Relaxed surfaces of MnPtSi (Pnma)

Miller indices refer to the conventional cell with roughly a = 6.3 Å, b = 3.8 Å, c = 7.2 Å. A slab's termination, or an adsorbate's site, needn't be the most stable one. Unless it was free, the lattice is the bulk crystal's, which may come from another functional.

A (210) slab (20 Mn, 20 Pt and 20 Si atoms, net moment 75.1 μB), relaxed in r2SCAN:
60
Lattice="7.284 0 0 0 9.8639 0 0 0 25.297" pbc="T T F"
Si 4.511 0.249 7.059
Si 6.415 5.181 7.059
Mn 5.947 2.582 7.393
Mn 4.979 7.514 7.393
Pt 4.207 4.766 7.705
Pt 6.719 9.698 7.705
Pt 3.201 1.997 7.981
Pt 0.441 6.929 7.981
Mn 1.282 4.241 8.191
Mn 2.36 9.173 8.191
Si 0.907 1.611 8.3
Si 2.735 6.543 8.3
Si 4.509 3.251 9.536
Si 6.417 8.183 9.536
Mn 4.905 0.622 9.789
Mn 6.021 5.554 9.789
Pt 6.815 2.798 10.044
Pt 4.111 7.73 10.044
Pt 0.526 0.125 10.369
Pt 3.116 5.057 10.369
Mn 2.382 2.315 10.7
Mn 1.26 7.247 10.7
Si 0.89 4.588 10.91
Si 2.752 9.52 10.91
Si 6.422 1.271 11.965
Si 4.504 6.203 11.965
Mn 4.864 3.561 12.127
Mn 6.062 8.493 12.127
Pt 4.156 0.829 12.481
Pt 6.77 5.761 12.481
Pt 0.514 3.057 12.816
Pt 3.128 7.989 12.816
Mn 1.222 0.326 13.17
Mn 2.42 5.258 13.17
Si 2.78 2.616 13.332
Si 0.862 7.548 13.332
Si 6.394 4.231 14.387
Si 4.532 9.163 14.387
Mn 6.024 1.572 14.598
Mn 4.902 6.504 14.598
Pt 4.168 3.762 14.928
Pt 6.758 8.694 14.928
Pt 3.173 1.089 15.253
Pt 0.469 6.021 15.253
Mn 1.263 3.265 15.508
Mn 2.379 8.197 15.508
Si 0.867 0.636 15.761
Si 2.775 5.568 15.761
Si 4.549 2.276 16.997
Si 6.377 7.208 16.997
Mn 6.002 4.578 17.106
Mn 4.924 9.51 17.106
Pt 6.843 1.89 17.316
Pt 4.083 6.822 17.316
Pt 3.077 4.053 17.592
Pt 0.565 8.985 17.592
Mn 2.305 1.305 17.904
Mn 1.337 6.237 17.904
Si 0.869 3.638 18.238
Si 2.773 8.57 18.238

A (100) slab (8 Mn, 8 Pt and 8 Si atoms, net moment 29.5 μB), relaxed in r2SCAN:
24
Lattice="3.8076 0 0 0 7.284 0 0 0 26.4772" pbc="T T F"
Mn 0.952 2.325 7.503
Si 2.856 0.9 7.915
Pt 0.952 6.907 8.271
Si 0.952 4.579 8.572
Pt 2.856 3.101 9.154
Mn 2.856 5.925 9.933
Mn 0.952 1.306 10.332
Pt 0.952 4.138 11.083
Si 2.856 2.767 11.604
Si 0.952 6.387 11.763
Pt 2.856 0.492 12.251
Mn 2.856 4.875 13.077
Mn 0.952 2.409 13.4
Pt 0.952 6.792 14.226
Si 2.856 0.897 14.714
Si 0.952 4.517 14.873
Pt 2.856 3.146 15.394
Mn 2.856 5.978 16.145
Mn 0.952 1.359 16.544
Pt 0.952 4.183 17.323
Si 2.856 2.705 17.905
Pt 2.856 0.377 18.206
Si 0.952 6.384 18.562
Mn 2.856 4.959 18.974

A (112) slab (20 Mn, 20 Pt and 20 Si atoms, net moment 76.1 μB), relaxed in r2SCAN:
60
Lattice="7.335 0 0 -3.3819 9.7684 0 0 0 25.306" pbc="T T F"
Si 2.367 5.001 7.243
Si -0.568 7.5 7.215
Pt 0.882 9.417 7.37
Mn 6.229 1.778 7.622
Mn 4.372 6.769 7.635
Pt 1.482 2.898 7.744
Pt 4.362 3.9 7.887
Mn -0.423 4.941 7.894
Si 3.508 1.678 8.029
Si 3.061 8.913 8.149
Mn -1.836 9.545 8.148
Pt 1.625 6.899 8.338
Pt -1.015 7.254 9.641
Si 0.181 2.795 9.664
Si 4.903 5.284 9.685
Mn 2.306 4.583 10.004
Pt 6.955 0.505 10.11
Mn 0.901 9.332 10.091
Pt 2.351 1.657 10.233
Mn 4.953 2.606 10.363
Mn 3.583 7.404 10.473
Si 1.078 6.664 10.717
Si -1.65 9.167 10.836
Pt -0.364 4.709 10.901
Pt 4.315 5.047 11.997
Si 5.569 0.642 12.064
Si 2.888 3.082 12.055
Mn 0.348 2.385 12.401
Mn -1.054 7.163 12.524
Pt 1.642 8.092 12.518
Mn 3.031 0.436 12.782
Pt -3.047 9.276 12.788
Mn 1.629 5.215 12.905
Si 3.743 6.958 13.242
Pt 4.997 2.553 13.309
Si -0.912 4.518 13.251
Pt 2.341 2.89 14.405
Si 0.245 8.202 14.47
Si 0.899 0.936 14.589
Mn 5.728 0.196 14.833
Mn 4.359 4.994 14.943
Pt -0.374 5.942 15.073
Pt 2.356 7.095 15.196
Mn -2.307 8.036 15.215
Mn -0.329 3.017 15.302
Si 4.408 2.316 15.621
Si 1.796 4.805 15.642
Pt 2.991 0.346 15.665
Pt 0.352 0.7 16.968
Mn 0.431 7.823 17.158
Si 2.868 8.455 17.157
Si -1.532 5.922 17.277
Mn 2.399 2.659 17.412
Pt 4.95 3.7 17.419
Pt 0.495 4.702 17.562
Mn 4.94 0.831 17.671
Mn 3.082 5.822 17.684
Pt -2.287 7.951 17.936
Si 2.544 0.1 18.092
Si -0.39 2.599 18.063

A (101) slab (12 Mn, 12 Pt and 12 Si atoms, net moment 44.9 μB), relaxed in r2SCAN:
36
Lattice="3.8076 0 0 0 9.6104 0 0 0 27.2106" pbc="T T F"
Si 0.952 0.626 7.126
Mn 2.856 2.329 7.275
Mn 0.952 7.42 7.619
Si 0.952 3.859 7.879
Pt 2.856 5.187 7.984
Pt 2.856 9.315 8.302
Pt 0.952 1.822 9.323
Si 2.856 7.18 9.376
Pt 0.952 5.848 10
Mn 2.856 3.63 10.295
Si 2.856 0.999 10.516
Mn 0.952 8.646 10.536
Si 0.952 4.497 11.907
Mn 2.856 6.516 11.928
Mn 0.952 1.936 12.175
Pt 2.856 9.361 12.521
Si 0.952 7.977 13.05
Pt 2.856 3.781 13.2
Pt 0.952 5.83 14.011
Si 2.856 1.633 14.16
Pt 0.952 0.249 14.69
Mn 2.856 7.674 15.036
Mn 0.952 3.094 15.283
Si 2.856 5.113 15.304
Mn 2.856 0.965 16.674
Si 0.952 8.611 16.695
Mn 0.952 5.98 16.915
Pt 2.856 3.763 17.21
Si 0.952 2.431 17.835
Pt 2.856 7.788 17.887
Pt 0.952 0.295 18.908
Pt 0.952 4.424 19.226
Si 2.856 5.751 19.332
Mn 2.856 2.19 19.592
Mn 0.952 7.281 19.935
Si 2.856 8.985 20.085
